Relaxed structures: Fm-3m Cu(100) on F-43m SiGe(110)

10 cells of Cu(100) on 3 of SiGe(110), with [01-3] along [001]; the film is strained by +3.9% and −2.0% in the plane and −1.0% along its normal. The learned potential PET-MAD placed the film on the substrate, for up to three pairs of terminations. DFT then relaxed up to 6 Å on each side of the interface, with the rest of the substrate held and the rest of the film rigid, and the same atoms of each slab alone.

The interface (Cu70Ge36H6Si36), relaxed in r2SCAN+rVV10:
148
Lattice="0 5.5305 0 -11.7319 0 0 0 0 50.4" pbc="T T F"
H -9.77 3.64 7.639
H -5.859 3.64 7.639
H -1.949 3.64 7.639
H -11.718 0.519 7.669
H -7.808 0.519 7.669
H -3.897 0.519 7.669
Si -11.725 1.399 8.876
Si -7.814 1.399 8.876
Si -3.903 1.399 8.876
Ge -9.769 2.748 8.892
Ge -5.858 2.748 8.892
Ge -1.948 2.748 8.892
Ge -11.725 0.002 10.811
Ge -7.814 0.002 10.811
Ge -3.903 0.002 10.811
Si -9.771 4.153 10.811
Si -5.86 4.153 10.811
Si -1.95 4.153 10.811
Si -11.729 1.384 12.764
Si -7.819 1.384 12.764
Si -3.908 1.384 12.764
Ge -9.773 2.767 12.766
Ge -5.862 2.767 12.766
Ge -1.952 2.767 12.766
Ge -7.821 0 14.72
Ge -3.911 0 14.72
Ge 0 0 14.72
Si -9.777 4.148 14.72
Si -5.866 4.148 14.72
Si -1.955 4.148 14.72
Si -7.821 1.383 16.675
Si -3.911 1.383 16.675
Si 0 1.383 16.675
Ge -9.777 2.765 16.675
Ge -5.866 2.765 16.675
Ge -1.955 2.765 16.675
Ge -7.821 0 18.63
Ge -3.911 0 18.63
Ge 0 0 18.63
Si -9.777 4.148 18.63
Si -5.866 4.148 18.63
Si -1.955 4.148 18.63
Si -7.821 1.383 20.586
Si -3.911 1.383 20.586
Si 0 1.383 20.586
Ge -9.777 2.765 20.586
Ge -5.866 2.765 20.586
Ge -1.955 2.765 20.586
Ge -7.821 0 22.541
Ge -3.911 0 22.541
Ge 0 0 22.541
Si -9.777 4.148 22.541
Si -5.866 4.148 22.541
Si -1.955 4.148 22.541
Si -7.821 1.383 24.496
Si -3.911 1.383 24.496
Si 0 1.383 24.496
Ge -9.777 2.765 24.496
Ge -5.866 2.765 24.496
Ge -1.955 2.765 24.496
Si -5.873 4.157 26.432
Ge -3.906 5.511 26.419
Ge -11.725 0.017 26.471
Si -9.784 4.125 26.482
Si -1.942 4.158 26.458
Ge -7.835 5.516 26.451
Si -3.902 1.413 28.312
Ge -5.874 2.741 28.343
Si -7.801 1.36 28.408
Si -0.033 1.405 28.439
Ge -1.979 2.795 28.429
Ge -9.755 2.738 28.46
Ge -3.978 0.076 30.251
Si -5.776 4.051 30.319
Ge -0.046 5.469 30.315
Ge -7.705 0.089 30.436
Si -9.754 4.159 30.389
Si -2.097 3.999 30.516
Cu -5.411 0.906 32.204
Cu -7.793 1.921 32.236
Cu -1.992 2.192 32.21
Cu -4.364 3.184 32.169
Cu -11.422 1.045 32.395
Cu -10.082 3.063 32.388
Cu -6.704 4.188 32.402
Cu -0.672 4.255 32.386
Cu -9.109 5.363 32.397
Cu -3.035 5.424 32.398
Cu -3.722 1.538 34.046
Cu -7.224 0.375 34.08
Cu -1.38 0.446 34.108
Cu -9.581 1.474 34.146
Cu -6.041 2.553 34.053
Cu -0.188 2.625 34.147
Cu -8.384 3.652 34.11
Cu -2.542 3.717 34.083
Cu -10.754 4.816 34.139
Cu -4.878 4.809 34.076
Cu -5.465 0.938 35.837
Cu -4.298 3.154 35.836
Cu -6.631 4.25 35.838
Cu -3.133 5.376 35.839
Cu -11.344 0.947 35.871
Cu -7.801 2.035 35.856
Cu -1.965 2.059 35.855
Cu -10.155 3.151 35.869
Cu -0.794 4.282 35.853
Cu -8.973 5.345 35.851
Cu -7.229 0.388 37.604
Cu -1.363 0.388 37.604
Cu -9.576 1.495 37.604
Cu -3.71 1.495 37.604
Cu -6.056 2.601 37.604
Cu -0.19 2.601 37.604
Cu -8.403 3.707 37.604
Cu -2.537 3.707 37.604
Cu -10.749 4.813 37.604
Cu -4.883 4.813 37.604
Cu -11.335 0.942 39.338
Cu -5.469 0.942 39.338
Cu -7.816 2.048 39.338
Cu -1.95 2.048 39.338
Cu -10.162 3.154 39.338
Cu -4.296 3.154 39.338
Cu -6.642 4.261 39.338
Cu -0.776 4.261 39.338
Cu -8.989 5.367 39.338
Cu -3.123 5.367 39.338
Cu -7.232 0.387 41.099
Cu -1.366 0.387 41.099
Cu -9.579 1.493 41.099
Cu -3.713 1.493 41.099
Cu -6.059 2.599 41.099
Cu -0.193 2.599 41.099
Cu -8.406 3.706 41.099
Cu -2.54 3.706 41.099
Cu -10.752 4.812 41.099
Cu -4.886 4.812 41.099
Cu -11.338 0.94 42.798
Cu -5.472 0.94 42.798
Cu -7.819 2.046 42.798
Cu -1.953 2.046 42.798
Cu -10.165 3.152 42.798
Cu -4.299 3.152 42.798
Cu -6.646 4.258 42.798
Cu -0.779 4.258 42.798
Cu -8.992 5.364 42.798
Cu -3.126 5.364 42.798

The strained slab of Fm-3m Cu(100) alone (Cu70), relaxed in r2SCAN+rVV10:
70
Lattice="0 5.5305 0 -11.7319 0 0 0 0 24" pbc="T T F"
Cu -11.334 0.942 6.78
Cu -5.469 0.942 6.78
Cu -7.815 2.048 6.78
Cu -1.948 2.047 6.78
Cu -10.161 3.154 6.781
Cu -4.294 3.153 6.779
Cu -6.642 4.261 6.78
Cu -0.777 4.261 6.779
Cu -8.987 5.366 6.78
Cu -3.124 5.368 6.78
Cu -7.229 0.389 8.486
Cu -1.362 0.389 8.486
Cu -9.575 1.495 8.485
Cu -3.709 1.495 8.486
Cu -6.054 2.601 8.485
Cu -0.19 2.602 8.485
Cu -8.401 3.707 8.485
Cu -2.536 3.707 8.483
Cu -10.748 4.814 8.485
Cu -4.882 4.813 8.485
Cu -11.334 0.942 10.246
Cu -5.468 0.942 10.247
Cu -7.814 2.048 10.247
Cu -1.949 2.049 10.246
Cu -10.161 3.154 10.246
Cu -4.295 3.155 10.247
Cu -6.641 4.26 10.246
Cu -0.775 4.26 10.247
Cu -8.988 5.366 10.247
Cu -3.121 5.366 10.246
Cu -7.227 0.389 12.001
Cu -1.361 0.389 12.001
Cu -9.574 1.495 12.001
Cu -3.708 1.495 12.001
Cu -6.054 2.602 12.001
Cu -0.188 2.602 12.001
Cu -8.4 3.708 12.001
Cu -2.534 3.708 12.001
Cu -10.747 4.814 12.001
Cu -4.881 4.814 12.001
Cu -11.333 0.943 13.735
Cu -5.467 0.943 13.735
Cu -7.813 2.049 13.735
Cu -1.947 2.049 13.735
Cu -10.16 3.155 13.735
Cu -4.294 3.155 13.735
Cu -6.64 4.261 13.735
Cu -0.774 4.261 13.735
Cu -8.987 5.367 13.735
Cu -3.121 5.367 13.735
Cu -7.23 0.388 15.496
Cu -1.364 0.388 15.496
Cu -9.577 1.494 15.496
Cu -3.711 1.494 15.496
Cu -6.057 2.6 15.496
Cu -0.191 2.6 15.496
Cu -8.403 3.706 15.496
Cu -2.538 3.706 15.496
Cu -10.75 4.812 15.496
Cu -4.884 4.812 15.496
Cu -11.336 0.94 17.194
Cu -5.47 0.94 17.194
Cu -7.817 2.046 17.194
Cu -1.951 2.046 17.194
Cu -10.163 3.153 17.194
Cu -4.297 3.153 17.194
Cu -6.643 4.259 17.194
Cu -0.777 4.259 17.194
Cu -8.99 5.365 17.194
Cu -3.124 5.365 17.194
